Relaxed crystal structures

Cd5TeS4 (I-4m2), relaxed in r2SCAN+rVV10:
{"group": "I-4m2", "cell": {"a": 4.256, "c": 29.538}, "sites": [["Cd", "2a", 0, 0, 0], ["Cd", "4e", 0, 0, 0.1896], ["Cd", "4e", 0, 0, 0.4056], ["Te", "2c", 0, 0.5, 0.25], ["S", "4f", 0, 0.5, 0.0472], ["S", "4f", 0, 0.5, 0.6418]]}

Cd5TeS4 (I-4), relaxed in r2SCAN+rVV10:
{"group": "I-4", "cell": {"a": 9.443, "c": 5.984}, "sites": [["Te", "2a", 0, 0, 0], ["S", "8g", 0.4014, 0.1937, 1.0017], ["Cd", "2c", 0, 0.5, 0.25], ["Cd", "8g", 0.2121, 0.1092, 0.275]]}

HgIn4Te3 (I4/mcm), relaxed in r2SCAN+rVV10:
{"group": "I4/mcm", "cell": {"a": 8.676, "c": 12.07}, "sites": [["Hg", "4c", 0, 0, 0], ["Te", "4a", 0, 0, 0.25], ["Te", "8h", 0.3422, 0.8422, 0], ["In", "16l", 0.1474, 0.6474, 0.1626]]}
